Relaxed structures: Fm-3m Au(111) on Pm-3m YAg(111)

3 cells of Au(111) on 1 of YAg(111), with [11-2] along [10-1]; the film is strained by +1.4% and +1.4% in the plane and −1.9% along its normal. The learned potential PET-MAD placed the film on the substrate, for up to three pairs of terminations. DFT then relaxed up to 6 Å on each side of the interface, with the rest of the substrate held and the rest of the film rigid, and the same atoms of each slab alone.

The interface (Ag6Au15Y6), relaxed in r2SCAN+rVV10:
27
Lattice="5.1053 0 0 -2.5527 4.4213 0 0 0 36" pbc="T T F"
Ag 0.001 2.954 6.505
Y 2.552 1.475 7.223
Ag 5.102 0 8.265
Y -0.002 2.948 9.35
Ag 2.548 1.476 10.29
Y 0 0 11.385
Ag 0 2.948 12.427
Y 2.561 1.467 13.426
Ag 2.554 4.413 14.679
Y -0.002 2.943 15.487
Ag 2.492 1.497 16.451
Y 2.552 4.41 17.938
Au 0.106 2.872 18.309
Au 2.612 1.409 19.27
Au -1.371 3.707 20.416
Au 2.768 1.982 22.269
Au 0.218 0.795 22.398
Au 0.467 3.6 22.421
Au 2.061 0.702 24.716
Au -0.492 2.176 24.716
Au 2.061 3.65 24.716
Au 3.764 0.698 27.037
Au 1.211 2.172 27.037
Au -1.341 3.646 27.037
Au 0.362 0.699 29.41
Au 2.914 2.172 29.41
Au 0.362 3.646 29.41

The strained slab of Fm-3m Au(111) alone (Au15), relaxed in r2SCAN+rVV10:
15
Lattice="5.1053 0 0 -2.5527 4.4213 0 0 0 22.4" pbc="T T F"
Au 3.715 0.629 6.545
Au 1.163 2.103 6.545
Au -1.39 3.577 6.545
Au 0.318 0.636 8.895
Au 2.871 2.109 8.895
Au 0.318 3.583 8.896
Au 2.027 0.645 11.202
Au -0.525 2.119 11.202
Au 2.027 3.592 11.202
Au 3.73 0.64 13.522
Au 1.178 2.114 13.522
Au -1.375 3.588 13.522
Au 0.328 0.641 15.895
Au 2.881 2.115 15.895
Au 0.328 3.589 15.895

The interface (Ag6Au15Y6), relaxed in r2SCAN+rVV10:
27
Lattice="5.1053 0 0 -2.5527 4.4213 0 0 0 35.84" pbc="T T F"
Y 5.094 0.003 6.636
Ag -0.011 2.949 7.665
Y 2.546 1.473 8.62
Ag 5.099 0.002 9.607
Y 0.001 2.947 10.7
Ag 2.553 1.474 11.758
Y 0 0 12.801
Ag -0.013 2.951 13.857
Y 2.54 1.478 14.799
Ag 5.098 0 15.941
Y -0.017 2.955 17.196
Ag 2.543 1.48 17.668
Au -0.755 1.471 19.762
Au 1.668 3.04 19.769
Au -0.903 4.352 19.775
Au 0.863 1.467 22.148
Au 3.399 2.929 22.145
Au 3.401 0.006 22.152
Au 2.551 1.462 24.456
Au -0.002 2.936 24.456
Au 2.551 4.409 24.456
Au 4.254 1.457 26.777
Au 1.702 2.931 26.777
Au -0.851 4.405 26.777
Au 0.852 1.458 29.15
Au 3.405 2.932 29.15
Au 0.852 4.406 29.15
